Relaxed point defects in Nb2Se9 (P-1)

Each is one defect in a periodic cell, named by the atoms that it adds and removes. Nearby atoms may have rearranged, and its site needn't be the most stable one. Unless it was free, the lattice is the bulk crystal's, which may come from another functional.

One interstitial Nb atom (Nb13Se54, charge -1), loosely relaxed in r2SCAN+rVV10:
67
Lattice="8.5892 -8.252 -0.0307 8.9368 1.5063 -8.2609 7.1097 7.0169 8.4491" pbc="T T T"
Nb 18.08 -5.812 -7.357
Se 9.559 -0.154 -6.862
Se 16.751 -3.809 -6.225
Nb 12.357 -3.854 -5.075
Se 13.243 -1.368 -5.093
Se 9.46 3.169 -4.659
Se 14.589 -4.606 -3.895
Se 19.446 -1.77 -3.856
Se 11.241 -1.714 -3.933
Se 7.485 -1.551 -3.62
Se 15.925 -1.481 -3.302
Nb 13.166 5.623 -2.872
Se 12.246 3.157 -2.837
Se 12.629 -5.081 -2.745
Nb 13.438 -2.536 -2.664
Se 8.821 -2.834 -2.16
Se 17.472 -2.673 -1.995
Se 4.849 -0.533 -1.662
Se 10.098 -7.638 -1.573
Se 13.49 -0.003 -1.579
Se 9.511 0.632 -1.586
Se 21.528 -0.334 -1.429
Se 18.199 0.722 -1.313
Se 7.472 1.711 -1.297
Se 16.185 1.864 -1.266
Se 6.425 -3.403 -0.867
Nb 7.471 -0.924 -0.935
Se 11.389 -2.695 -0.785
Se 4.009 -2.564 -0.759
Nb 16.018 -0.73 -0.728
Nb 15.532 7.519 -0.715
Se 14.513 5.051 -0.611
Se 12.153 5.755 -0.394
Se 14.696 -3.073 -0.318
Nb 12.842 -1.315 0.422
Se 12.119 3.095 0.476
Se 12.667 -5.719 0.709
Se 9.77 3.436 0.736
Se 10.079 -4.846 0.919
Nb 8.685 0.96 0.911
Se 20.696 2.787 1.031
Se 18.284 3.674 1.002
Nb 17.169 1.231 1.084
Se 8.619 -1.641 1.325
Se 6.582 -0.553 1.548
Se 17.094 -1.413 1.573
Se 11.374 0.322 1.605
Se 3.165 0.538 1.617
Se 14.581 7.867 1.766
Se 15.081 -0.255 1.867
Se 19.745 0.813 1.955
Se 15.78 3.268 2.037
Se 7.292 2.881 2.136
Se 12.518 -2.968 2.961
Nb 11.145 2.898 2.954
Se 11.839 5.458 3.017
Nb 11.544 -5.406 3.08
Se 8.783 1.673 3.522
Se 17.002 2.054 3.685
Se 13.459 2.187 3.983
Se 5.245 1.982 4.098
Se 9.96 4.9 4.287
Se 6.653 5.236 4.923
Se 11.587 1.627 5.269
Nb 12.262 4.188 5.292
Se 8.021 4.036 6.454
Se 15.114 0.371 7.054

One interstitial Nb atom (Nb13Se54, charge -3), loosely relaxed in r2SCAN+rVV10:
67
Lattice="8.5892 -8.252 -0.0307 8.9368 1.5063 -8.2609 7.1097 7.0169 8.4491" pbc="T T T"
Se 13.674 -4.181 -7.35
Se 9.567 -0.143 -6.884
Se 16.759 -3.81 -6.253
Nb 12.353 -3.864 -5.066
Se 13.211 -1.384 -5.114
Se 9.461 3.166 -4.683
Se 11.192 -1.723 -3.961
Se 14.558 -4.581 -3.811
Se 19.419 -1.815 -3.817
Se 7.465 -1.575 -3.638
Se 15.908 -1.495 -3.292
Se 12.209 3.142 -2.844
Nb 13.137 5.604 -2.839
Se 12.571 -5.041 -2.704
Nb 13.371 -2.49 -2.653
Se 8.875 -2.791 -2.139
Se 17.444 -2.738 -2.019
Se 13.531 0.132 -1.833
Se 4.823 -0.571 -1.686
Se 10.108 -7.651 -1.592
Se 9.496 0.595 -1.562
Se 21.521 -0.339 -1.438
Se 18.277 0.787 -1.353
Se 7.461 1.7 -1.296
Se 16.217 1.85 -1.268
Nb 7.441 -0.939 -0.953
Se 6.466 -3.437 -0.909
Se 3.996 -2.609 -0.785
Se 11.409 -2.488 -0.732
Nb 16.159 -0.754 -0.687
Nb 15.519 7.523 -0.73
Se 14.496 5.044 -0.581
Se 14.652 -2.96 -0.272
Se 12.15 5.668 -0.331
Nb 13.058 -0.954 0.259
Se 12.093 3.086 0.436
Se 12.691 -5.682 0.72
Se 9.748 3.395 0.726
Nb 9.16 -7.304 0.882
Se 10.103 -4.821 0.898
Nb 8.653 0.912 0.928
Se 18.294 3.675 1.016
Nb 17.223 1.19 1.066
Se 8.561 -1.685 1.311
Se 17.508 -1.383 1.391
Se 6.523 -0.594 1.527
Se 14.803 0.109 1.633
Se 3.183 0.557 1.596
Se 11.226 0.327 1.665
Se 14.592 7.895 1.754
Se 19.807 0.829 1.929
Se 15.863 3.309 2.036
Se 7.261 2.854 2.156
Nb 11.139 2.853 2.934
Se 12.472 -2.952 3.033
Se 11.85 5.415 3.006
Nb 11.541 -5.399 3.086
Se 8.759 1.649 3.534
Se 17.014 2.014 3.674
Se 13.452 2.149 3.961
Se 5.229 1.972 4.11
Se 9.961 4.881 4.261
Se 6.624 5.222 4.917
Se 11.589 1.596 5.262
Nb 12.262 4.153 5.273
Se 8.029 4.051 6.44
Se 15.131 0.374 7.033

One interstitial Nb atom (Nb13Se54, charge -2, atomic moments summing to 0.7 μB), relaxed in r2SCAN+rVV10:
67
Lattice="8.5892 -8.252 -0.0307 8.9368 1.5063 -8.2609 7.1097 7.0169 8.4491" pbc="T T T"
Nb 18.083 -5.801 -7.37
Se 9.571 -0.145 -6.878
Se 16.739 -3.818 -6.229
Nb 12.337 -3.858 -5.07
Se 13.209 -1.371 -5.09
Se 9.461 3.162 -4.67
Se 14.57 -4.599 -3.881
Se 11.203 -1.727 -3.917
Se 19.419 -1.8 -3.819
Se 7.487 -1.557 -3.611
Se 15.913 -1.498 -3.303
Nb 13.145 5.61 -2.856
Se 12.215 3.139 -2.841
Se 12.61 -5.087 -2.738
Nb 13.403 -2.533 -2.655
Se 8.867 -2.809 -2.134
Se 17.467 -2.694 -2.008
Se 13.518 0.058 -1.652
Se 10.102 -7.637 -1.584
Se 4.847 -0.565 -1.646
Se 9.497 0.631 -1.564
Se 21.527 -0.34 -1.446
Se 18.23 0.762 -1.333
Se 7.454 1.702 -1.271
Se 16.189 1.863 -1.273
Se 6.465 -3.429 -0.876
Nb 7.47 -0.936 -0.925
Se 4.028 -2.609 -0.751
Se 11.433 -2.607 -0.729
Nb 16.065 -0.733 -0.733
Se 14.507 5.041 -0.602
Se 14.705 -3.048 -0.324
Se 12.15 5.69 -0.348
Nb 12.994 -1.158 0.389
Se 12.085 3.112 0.456
Se 12.662 -5.683 0.704
Se 9.743 3.427 0.756
Se 10.064 -4.82 0.918
Nb 8.67 0.938 0.938
Se 20.7 2.81 1.046
Se 18.255 3.672 1.016
Nb 17.173 1.213 1.07
Se 8.62 -1.661 1.329
Se 17.245 -1.409 1.489
Se 6.573 -0.592 1.565
Se 11.323 0.352 1.599
Se 3.172 0.559 1.597
Se 14.986 -0.193 1.798
Se 14.589 7.873 1.751
Se 19.756 0.819 1.938
Se 15.783 3.255 2.05
Se 7.27 2.856 2.185
Se 12.499 -2.96 2.999
Nb 11.139 2.885 2.959
Se 11.846 5.449 3.029
Nb 11.536 -5.4 3.082
Se 8.787 1.654 3.548
Se 16.998 2.015 3.685
Se 13.464 2.178 3.953
Se 5.234 1.973 4.095
Se 9.967 4.888 4.311
Se 6.625 5.224 4.91
Se 11.604 1.608 5.26
Nb 12.279 4.169 5.294
Se 8.028 4.042 6.427
Se 15.116 0.365 7.042
Nb 6.591 6.011 7.531

One interstitial Se atom (Nb12Se55, charge +2), relaxed in r2SCAN+rVV10:
67
Lattice="8.5892 -8.252 -0.0307 8.9368 1.5063 -8.2609 7.1097 7.0169 8.4491" pbc="T T T"
Se 9.447 -0.031 -6.837
Se 16.761 -3.62 -6.524
Nb 12.257 -3.935 -5.266
Se 13.159 -1.448 -5.283
Se 17.875 -4.954 -4.871
Se 14.478 -4.826 -4.144
Se 11.217 -1.806 -4.037
Se 19.392 -1.781 -4.02
Se 12.524 2.021 -3.773
Se 7.753 -1.739 -3.429
Se 15.905 -1.612 -3.388
Se 12.537 -5.178 -2.921
Nb 13.45 -2.691 -2.94
Nb 13.054 5.661 -2.718
Se 11.499 3.625 -2.349
Se 8.989 -2.981 -1.823
Se 17.181 -2.86 -1.821
Se 5.099 -0.456 -1.554
Se 21.457 -0.248 -1.484
Se 9.773 0.588 -1.541
Se 17.879 0.733 -1.478
Se 13.256 -0.395 -1.422
Se 7.729 1.691 -1.432
Se 15.807 1.765 -1.305
Nb 7.697 -0.9 -0.827
Se 6.603 -3.35 -0.698
Se 14.747 -3.285 -0.657
Nb 15.863 -0.833 -0.75
Nb 15.46 7.51 -0.729
Se 4.11 -2.415 -0.647
Se 12.319 -2.396 -0.558
Se 14.388 5.079 -0.512
Se 20.453 -2.12 -0.437
Nb 9.108 -7.216 0.752
Se 12.793 -5.67 0.795
Se 10.213 -4.767 0.834
Se 12.486 2.59 0.84
Se 20.564 2.759 0.841
Se 9.929 3.603 0.833
Nb 8.839 1.143 0.895
Se 18.023 3.681 0.916
Nb 16.972 1.209 0.991
Se 3.147 0.554 1.377
Se 8.802 -1.439 1.508
Se 17.021 -1.386 1.548
Se 6.76 -0.343 1.608
Se 14.949 -0.349 1.714
Se 11.406 0.662 1.675
Se 19.577 0.786 1.701
Se 14.504 8.078 1.684
Se 7.584 3.252 1.866
Se 15.681 3.266 2.031
Nb 11.445 -5.531 3.082
Se 12.467 -3.049 3.089
Nb 11.215 2.989 3.128
Se 12.13 5.474 3.122
Se 8.743 1.962 3.507
Se 16.914 1.993 3.615
Se 5.309 2.119 4.184
Se 13.407 2.081 4.273
Se 10.177 5.127 4.331
Se 6.624 5.031 4.938
Se 11.445 1.762 5.487
Nb 12.392 4.23 5.461
Se 7.809 3.859 6.655
Se 17.183 -0.765 6.769
Se 15.144 0.341 6.87

One interstitial Se atom (Nb12Se55, charge -2), loosely relaxed in r2SCAN+rVV10:
67
Lattice="8.5892 -8.252 -0.0307 8.9368 1.5063 -8.2609 7.1097 7.0169 8.4491" pbc="T T T"
Se 9.607 -0.051 -7.004
Se 16.632 -3.782 -6.353
Nb 12.25 -3.954 -5.253
Se 13.258 -1.514 -5.336
Se 17.935 -5.084 -4.854
Se 11.258 -1.722 -4.18
Se 14.392 -4.864 -4.017
Se 19.142 -2.097 -3.52
Se 15.876 -1.699 -3.423
Se 7.764 -1.709 -3.327
Nb 13.402 -2.636 -2.895
Se 12.224 3.083 -2.881
Nb 13.067 5.592 -2.865
Se 12.389 -5.079 -2.849
Se 17.205 -3.016 -1.932
Se 10.058 -7.584 -1.714
Se 8.864 -3.066 -1.697
Se 13.372 -0.247 -1.577
Se 5.055 -0.4 -1.496
Se 21.438 -0.382 -1.456
Se 18.015 0.576 -1.504
Se 15.983 1.703 -1.442
Se 9.834 0.32 -1.289
Se 7.8 1.613 -1.29
Se 11.925 -1.895 -0.756
Nb 15.905 -0.899 -0.815
Se 6.464 -3.373 -0.668
Se 14.84 -3.346 -0.678
Se 3.971 -2.347 -0.676
Nb 7.626 -0.957 -0.69
Se 14.59 5.061 -0.705
Se 12.229 5.673 -0.324
Se 12.222 3.085 0.617
Se 12.589 -5.464 0.715
Nb 9.116 -7.202 0.761
Se 10.127 -4.694 0.81
Se 9.853 3.485 0.827
Se 18.208 3.592 0.806
Nb 17.02 1.165 0.914
Se 20.6 2.634 0.891
Nb 8.789 1.005 1.074
Se 16.977 -1.426 1.534
Se 3.124 0.714 1.538
Se 14.933 -0.326 1.589
Se 8.667 -1.577 1.661
Se 6.655 -0.429 1.727
Se 14.611 7.925 1.657
Se 19.566 0.684 1.785
Se 15.675 3.266 1.837
Se 11.446 0.585 1.851
Se 7.336 3.043 2.066
Se 12.687 -2.929 2.938
Nb 11.406 -5.327 3.12
Nb 11.197 3.043 3.108
Se 12.095 5.553 3.144
Se 16.854 2.06 3.515
Se 8.741 1.928 3.623
Se 11.673 -0.926 3.766
Se 5.159 2.036 4.025
Se 13.442 2.24 4.234
Se 10.121 5.165 4.35
Se 6.585 5.234 4.829
Se 11.503 1.837 5.475
Nb 12.352 4.323 5.466
Se 8.05 4.139 6.348
Se 15.069 0.407 6.916
Nb 6.577 6.065 7.434

One interstitial Se atom (Nb12Se55, charge -4), relaxed in r2SCAN+rVV10:
67
Lattice="8.5892 -8.252 -0.0307 8.9368 1.5063 -8.2609 7.1097 7.0169 8.4491" pbc="T T T"
Nb 18.025 -5.989 -7.279
Se 9.502 -0.488 -6.995
Se 16.054 -4.262 -6.358
Se 13.304 -1.48 -5.354
Nb 12.283 -3.909 -5.297
Se 9.729 2.175 -4.614
Se 11.312 -1.688 -4.155
Se 14.465 -4.849 -4.142
Se 13.608 3.358 -3.634
Se 7.802 -1.677 -3.446
Se 15.969 -1.598 -3.359
Nb 13.482 -2.638 -2.976
Se 12.406 -5.022 -2.838
Nb 21.691 -2.153 -2.811
Se 11.565 4.028 -2.694
Se 9.011 -2.906 -1.823
Se 17.15 -2.892 -1.746
Se 5.089 -0.423 -1.694
Se 10.135 -7.795 -1.454
Se 13.313 -0.267 -1.501
Se 9.733 0.647 -1.515
Se 7.686 1.749 -1.474
Se 18.024 0.592 -1.418
Se 21.676 0.103 -1.327
Se 15.878 1.856 -1.267
Se 19.938 -1.417 -0.896
Se 6.501 -3.293 -0.755
Se 4.095 -2.416 -0.759
Nb 7.642 -0.835 -0.848
Se 14.713 -3.199 -0.651
Se 12.27 -2.239 -0.663
Nb 15.889 -0.756 -0.739
Nb 15.502 7.348 -0.732
Se 14.107 5.086 -0.607
Se 10.169 -5.003 0.708
Se 12.334 2.741 0.711
Se 9.893 3.657 0.8
Se 18.19 3.74 0.799
Nb 8.756 1.215 0.876
Nb 17.022 1.299 1.005
Se 4.584 1.826 0.985
Se 20.917 2.557 1.017
Se 8.701 -1.345 1.494
Se 17.061 -1.337 1.544
Se 6.613 -0.145 1.535
Se 3.091 0.089 1.566
Se 11.365 0.744 1.594
Se 14.992 -0.299 1.73
Se 14.583 7.681 1.743
Se 19.58 0.726 1.861
Se 7.445 3.285 1.892
Se 15.391 3.111 2.224
Se 9.366 -4.215 2.785
Se 12.678 -3.62 2.785
Nb 2.673 2.246 2.905
Se 12.085 5.475 3.003
Nb 11.16 3.026 3.094
Se 8.649 1.987 3.485
Se 16.938 2.046 3.641
Se 11.5 -1.965 3.953
Se 13.441 2.152 4.056
Se 10.123 5.122 4.391
Se 6.675 5.267 4.872
Nb 12.4 4.267 5.347
Se 11.42 1.833 5.451
Se 8.107 4.037 6.282
Se 15.157 0.247 7.056

One interstitial Se atom (Nb12Se55, charge +1, atomic moments summing to 0.8 μB), loosely relaxed in r2SCAN+rVV10:
67
Lattice="8.5892 -8.252 -0.0307 8.9368 1.5063 -8.2609 7.1097 7.0169 8.4491" pbc="T T T"
Se 9.454 -0.036 -6.835
Se 16.766 -3.643 -6.479
Nb 12.266 -3.934 -5.268
Se 13.149 -1.439 -5.278
Se 17.943 -4.951 -4.862
Se 14.499 -4.816 -4.158
Se 19.41 -1.766 -4.069
Se 11.212 -1.818 -4.031
Se 12.522 2.007 -3.632
Se 7.757 -1.747 -3.422
Se 15.9 -1.596 -3.398
Se 12.561 -5.185 -2.93
Nb 13.455 -2.692 -2.942
Nb 13.017 5.663 -2.788
Se 11.471 3.629 -2.263
Se 8.981 -2.995 -1.811
Se 17.184 -2.84 -1.833
Se 5.103 -0.449 -1.567
Se 21.456 -0.242 -1.502
Se 9.783 0.565 -1.517
Se 17.888 0.741 -1.481
Se 13.236 -0.407 -1.425
Se 7.748 1.685 -1.422
Se 15.819 1.779 -1.311
Nb 7.694 -0.907 -0.818
Nb 15.859 -0.816 -0.764
Se 6.584 -3.35 -0.692
Se 14.782 -3.283 -0.673
Se 4.105 -2.399 -0.652
Nb 15.452 7.516 -0.719
Se 12.329 -2.422 -0.557
Se 20.464 -2.114 -0.455
Se 14.338 5.09 -0.528
Se 12.74 -5.635 0.682
Nb 9.123 -7.219 0.76
Se 10.21 -4.755 0.801
Se 20.573 2.756 0.842
Nb 8.834 1.119 0.915
Se 12.48 2.558 0.868
Se 9.93 3.573 0.859
Se 18.04 3.682 0.914
Nb 16.981 1.211 0.985
Se 3.163 0.583 1.381
Se 8.779 -1.461 1.52
Se 17.018 -1.384 1.534
Se 6.74 -0.357 1.611
Se 14.949 -0.339 1.7
Se 11.401 0.633 1.714
Se 19.583 0.785 1.702
Se 14.514 8.072 1.705
Se 7.573 3.229 1.883
Se 15.687 3.268 2.02
Nb 11.515 -5.49 3.038
Se 12.475 -2.996 3.029
Nb 11.21 2.97 3.147
Se 12.126 5.456 3.116
Se 8.732 1.94 3.527
Se 16.918 1.995 3.609
Se 5.278 2.089 4.138
Se 13.408 2.073 4.29
Se 10.172 5.119 4.331
Se 6.611 5.067 4.944
Se 11.449 1.76 5.51
Nb 12.391 4.23 5.463
Se 7.8 3.884 6.635
Se 17.167 -0.745 6.765
Se 15.124 0.345 6.89

One interstitial Se atom (Nb12Se55, charge -1, atomic moments summing to 0.8 μB), loosely relaxed in r2SCAN+rVV10:
67
Lattice="8.5892 -8.252 -0.0307 8.9368 1.5063 -8.2609 7.1097 7.0169 8.4491" pbc="T T T"
Se 9.614 -0.044 -6.999
Se 16.635 -3.77 -6.363
Nb 12.254 -3.95 -5.253
Se 13.27 -1.517 -5.33
Se 17.936 -5.065 -4.86
Se 11.269 -1.715 -4.179
Se 14.388 -4.861 -4.004
Se 19.136 -2.1 -3.513
Se 15.873 -1.701 -3.428
Se 7.782 -1.73 -3.323
Nb 13.404 -2.634 -2.889
Se 12.213 3.081 -2.9
Nb 13.07 5.587 -2.866
Se 12.382 -5.068 -2.847
Se 17.181 -3.03 -1.942
Se 8.869 -3.098 -1.681
Se 13.386 -0.237 -1.585
Se 5.055 -0.394 -1.528
Se 18.025 0.577 -1.489
Se 21.436 -0.387 -1.436
Se 16 1.713 -1.438
Se 7.802 1.596 -1.26
Se 9.857 0.256 -1.245
Nb 15.918 -0.897 -0.82
Se 6.454 -3.38 -0.664
Se 14.843 -3.342 -0.665
Se 3.969 -2.332 -0.686
Se 11.938 -1.878 -0.744
Nb 7.621 -0.981 -0.712
Se 14.584 5.056 -0.694
Se 12.223 5.726 -0.346
Se 12.239 3.033 0.618
Se 12.598 -5.448 0.704
Nb 9.119 -7.196 0.757
Se 10.125 -4.681 0.798
Se 9.87 3.5 0.799
Se 18.222 3.593 0.797
Nb 17.022 1.173 0.922
Se 20.605 2.614 0.899
Nb 8.806 1.055 1.108
Se 16.975 -1.421 1.538
Se 3.129 0.729 1.52
Se 14.939 -0.314 1.586
Se 8.64 -1.555 1.654
Se 6.645 -0.366 1.688
Se 14.618 7.932 1.665
Se 19.562 0.678 1.801
Se 15.688 3.281 1.837
Se 11.451 0.546 1.885
Se 7.346 3.091 2.053
Se 12.669 -2.924 2.952
Nb 11.407 -5.321 3.107
Nb 11.183 3.004 3.064
Se 12.106 5.509 3.126
Se 16.856 2.073 3.519
Se 8.712 1.944 3.625
Se 11.589 -0.959 3.798
Se 5.155 2.027 4.03
Se 13.431 2.237 4.219
Se 10.133 5.13 4.341
Se 6.586 5.228 4.832
Se 11.493 1.84 5.47
Nb 12.363 4.322 5.475
Se 8.046 4.127 6.358
Se 17.156 -0.571 6.727
Se 15.056 0.402 6.914
Nb 6.576 6.057 7.441

One interstitial Se atom (Nb12Se55, charge -3, atomic moments summing to 0.7 μB), loosely relaxed in r2SCAN+rVV10:
67
Lattice="8.5892 -8.252 -0.0307 8.9368 1.5063 -8.2609 7.1097 7.0169 8.4491" pbc="T T T"
Nb 18.022 -5.986 -7.251
Se 9.493 -0.511 -6.999
Se 16.028 -4.3 -6.37
Nb 12.27 -3.908 -5.287
Se 13.298 -1.482 -5.34
Se 9.665 2.306 -4.644
Se 14.437 -4.871 -4.138
Se 11.303 -1.687 -4.143
Se 13.641 3.4 -3.611
Se 7.783 -1.68 -3.46
Se 15.959 -1.611 -3.352
Nb 13.472 -2.648 -2.969
Se 12.388 -5.031 -2.834
Nb 21.701 -2.144 -2.836
Se 11.58 4.031 -2.679
Se 9.011 -2.901 -1.851
Se 17.149 -2.9 -1.745
Se 5.086 -0.427 -1.681
Se 13.309 -0.275 -1.497
Se 9.713 0.661 -1.544
Se 7.657 1.743 -1.461
Se 10.168 -7.839 -1.417
Se 18.003 0.607 -1.433
Se 21.682 0.098 -1.33
Se 15.866 1.844 -1.279
Se 19.935 -1.414 -0.932
Nb 7.642 -0.847 -0.859
Se 6.499 -3.3 -0.75
Se 4.098 -2.42 -0.744
Se 12.274 -2.246 -0.651
Nb 15.884 -0.766 -0.737
Nb 15.505 7.301 -0.745
Se 14.7 -3.206 -0.64
Se 14.11 5.102 -0.606
Se 10.154 -4.991 0.734
Se 12.323 2.752 0.705
Se 9.891 3.658 0.791
Se 18.208 3.734 0.788
Nb 8.763 1.218 0.871
Nb 17.013 1.294 0.998
Se 4.586 1.792 1.018
Se 20.866 2.594 1.001
Se 8.743 -1.352 1.462
Se 17.058 -1.339 1.547
Se 6.644 -0.182 1.545
Se 11.366 0.749 1.573
Se 14.99 -0.3 1.73
Se 3.068 0.098 1.659
Se 14.583 7.696 1.744
Se 19.574 0.735 1.842
Se 7.435 3.269 1.896
Se 15.396 3.115 2.185
Se 9.406 -4.164 2.807
Se 12.733 -3.595 2.759
Nb 2.72 2.308 2.921
Se 12.078 5.476 3.012
Nb 11.153 3.024 3.087
Se 8.653 1.971 3.478
Se 16.924 2.057 3.63
Se 11.587 -1.923 3.93
Se 13.423 2.145 4.069
Se 10.122 5.116 4.388
Se 6.705 5.259 4.874
Se 11.423 1.822 5.44
Nb 12.394 4.263 5.353
Se 8.111 3.992 6.273
Se 15.184 0.206 7.069

One interstitial Se atom (Nb12Se55, charge -5, atomic moments summing to 0.8 μB), loosely relaxed in r2SCAN+rVV10:
67
Lattice="8.5892 -8.252 -0.0307 8.9368 1.5063 -8.2609 7.1097 7.0169 8.4491" pbc="T T T"
Nb 18.048 -5.99 -7.277
Se 9.456 -0.48 -6.981
Se 16.141 -4.21 -6.317
Se 13.368 -1.531 -5.396
Nb 12.3 -3.935 -5.315
Se 9.728 2.157 -4.609
Se 11.36 -1.681 -4.217
Se 14.47 -4.863 -4.118
Se 13.592 3.333 -3.588
Se 7.791 -1.67 -3.453
Se 16.003 -1.619 -3.356
Nb 13.499 -2.636 -2.99
Se 12.415 -5.023 -2.838
Nb 21.717 -2.13 -2.797
Se 11.543 4.056 -2.706
Se 8.997 -2.911 -1.834
Se 17.151 -2.901 -1.699
Se 5.079 -0.426 -1.684
Se 10.138 -7.808 -1.464
Se 13.336 -0.249 -1.544
Se 9.74 0.624 -1.515
Se 7.7 1.74 -1.482
Se 21.703 0.136 -1.369
Se 18.089 0.547 -1.384
Se 15.887 1.864 -1.279
Se 19.977 -1.39 -0.849
Nb 7.637 -0.839 -0.849
Se 6.486 -3.295 -0.745
Se 4.086 -2.435 -0.75
Se 12.256 -2.199 -0.702
Nb 15.899 -0.734 -0.74
Nb 15.493 7.355 -0.734
Se 14.715 -3.181 -0.646
Se 14.103 5.101 -0.564
Se 10.229 -5.039 0.675
Se 12.327 2.771 0.703
Se 9.894 3.659 0.782
Se 18.199 3.746 0.802
Nb 8.758 1.208 0.871
Nb 17.016 1.32 1.003
Se 4.606 1.78 1.016
Se 20.963 2.439 1.047
Se 8.729 -1.347 1.478
Se 6.602 -0.136 1.536
Se 17.008 -1.316 1.57
Se 3.089 0.056 1.606
Se 11.364 0.749 1.602
Se 14.951 -0.244 1.7
Se 14.55 7.744 1.724
Se 19.545 0.696 1.892
Se 7.43 3.276 1.884
Se 15.386 3.145 2.214
Se 9.337 -4.243 2.71
Se 12.61 -3.597 2.795
Nb 2.678 2.223 2.925
Se 12.074 5.473 3.007
Nb 11.143 3.03 3.089
Se 8.638 1.977 3.477
Se 16.924 2.066 3.636
Se 11.377 -1.978 3.927
Se 13.424 2.165 4.059
Se 10.099 5.109 4.414
Se 6.645 5.253 4.862
Se 11.414 1.838 5.448
Nb 12.391 4.274 5.353
Se 8.125 4.043 6.297
Se 15.181 0.277 7.051

Nb in place of one Se atom (Nb13Se53, charge +1), relaxed in r2SCAN+rVV10:
66
Lattice="8.5892 -8.252 -0.0307 8.9368 1.5063 -8.2609 7.1097 7.0169 8.4491" pbc="T T T"
Se 9.553 0.042 -6.898
Se 7.491 1.086 -6.749
Se 16.424 -3.781 -6.335
Nb 12.196 -3.875 -5.193
Se 13.144 -1.397 -5.234
Se 17.971 -4.782 -4.874
Se 14.412 -4.754 -4.115
Se 11.184 -1.705 -4.03
Se 19.249 -1.612 -4.026
Se 13.924 3.54 -3.977
Se 7.662 -1.739 -3.445
Se 15.803 -1.525 -3.377
Nb 21.621 -2.386 -3.028
Nb 13.39 -2.61 -2.86
Se 11.856 3.49 -2.905
Se 12.458 -5.066 -2.827
Se 8.884 -3.071 -1.867
Se 17.026 -2.859 -1.819
Se 10.168 -7.602 -1.597
Se 21.53 -0.085 -1.554
Se 4.961 -0.564 -1.425
Se 13.239 -0.226 -1.426
Se 17.902 0.715 -1.421
Se 9.659 0.385 -1.313
Se 15.866 1.829 -1.309
Se 7.621 1.532 -1.146
Nb 7.506 -1.072 -0.862
Se 6.476 -3.509 -0.819
Se 14.923 -3.315 -0.699
Se 3.986 -2.621 -0.693
Nb 15.817 -0.757 -0.727
Se 14.295 5.249 -0.669
Se 12.017 -2.077 -0.579
Se 20.555 -2.044 -0.584
Se 12.11 3.062 0.494
Se 10.215 -4.379 0.61
Se 9.822 3.439 0.71
Nb 9.133 -7.093 0.821
Se 4.445 2.384 0.777
Se 20.489 2.754 0.924
Se 18.098 3.686 0.901
Nb 16.946 1.249 1.018
Nb 8.836 0.972 1.193
Se 8.113 -1.503 1.554
Se 16.955 -1.359 1.587
Se 14.906 -0.28 1.715
Se 3.113 0.647 1.667
Se 19.518 0.779 1.817
Nb 10.765 -2.31 1.866
Se 11.278 0.212 1.961
Se 15.561 3.289 2.029
Se 6.96 2.35 2.162
Se 13.062 -3.019 2.736
Nb 11.517 -5.209 2.856
Nb 11.05 2.776 2.95
Se 11.879 5.339 3.05
Se 16.839 2.08 3.624
Se 8.722 1.6 3.711
Se 13.398 2.204 3.988
Se 10.004 4.838 4.365
Se 6.67 5.233 4.911
Se 11.533 1.695 5.369
Nb 12.308 4.18 5.409
Se 7.873 4.01 6.554
Se 15.203 0.453 6.899
Nb 6.593 6.13 7.502

Nb in place of one Se atom (Nb13Se53, charge -1), loosely relaxed in r2SCAN+rVV10:
66
Lattice="8.5892 -8.252 -0.0307 8.9368 1.5063 -8.2609 7.1097 7.0169 8.4491" pbc="T T T"
Se 9.557 0.028 -6.919
Se 16.396 -3.838 -6.214
Se 13.178 -1.444 -5.275
Nb 12.202 -3.911 -5.24
Se 18.006 -4.854 -4.829
Se 14.425 -4.8 -4.19
Se 11.205 -1.729 -4.079
Se 13.983 3.541 -4.054
Se 19.252 -1.669 -4.007
Se 7.674 -1.709 -3.433
Se 15.827 -1.598 -3.365
Nb 21.646 -2.415 -3.033
Se 12.442 -5.101 -2.876
Nb 13.395 -2.663 -2.903
Se 11.943 3.448 -2.886
Se 8.901 -3.035 -1.865
Se 17.029 -2.92 -1.768
Se 10.126 -7.55 -1.579
Se 21.503 -0.135 -1.552
Se 13.215 -0.301 -1.458
Se 9.637 0.467 -1.391
Se 17.888 0.673 -1.434
Se 15.851 1.787 -1.352
Se 5.007 -0.536 -1.345
Se 7.599 1.559 -1.206
Se 6.501 -3.494 -0.794
Nb 7.548 -1.05 -0.802
Se 14.86 -3.334 -0.698
Se 4.028 -2.606 -0.671
Nb 15.795 -0.795 -0.74
Se 14.357 5.229 -0.699
Se 12.029 -2.174 -0.598
Se 11.998 6.109 -0.531
Se 12.132 3.134 0.631
Se 10.158 -4.393 0.659
Nb 9.095 -7.106 0.844
Se 4.418 2.385 0.754
Se 9.81 3.446 0.786
Se 20.486 2.711 0.861
Se 18.073 3.658 0.87
Nb 16.924 1.227 0.989
Nb 8.761 0.885 1.074
Se 16.887 -1.372 1.598
Se 3.097 0.653 1.648
Se 8.1 -1.495 1.675
Se 14.849 -0.259 1.678
Se 14.585 8.042 1.71
Se 19.5 0.748 1.778
Nb 10.701 -2.283 1.893
Se 11.246 0.193 1.872
Se 15.58 3.307 1.958
Se 7.017 2.413 2.136
Se 13.025 -2.993 2.745
Nb 11.526 -5.217 2.873
Nb 11.096 2.995 3.083
Se 11.939 5.527 3.142
Se 16.82 2.093 3.587
Se 8.78 1.737 3.66
Se 13.394 2.191 4.053
Se 10.039 5.043 4.41
Se 6.672 5.267 4.895
Se 11.523 1.715 5.376
Nb 12.332 4.215 5.42
Se 7.911 4.06 6.516
Se 15.144 0.471 6.94
Nb 6.581 6.138 7.495
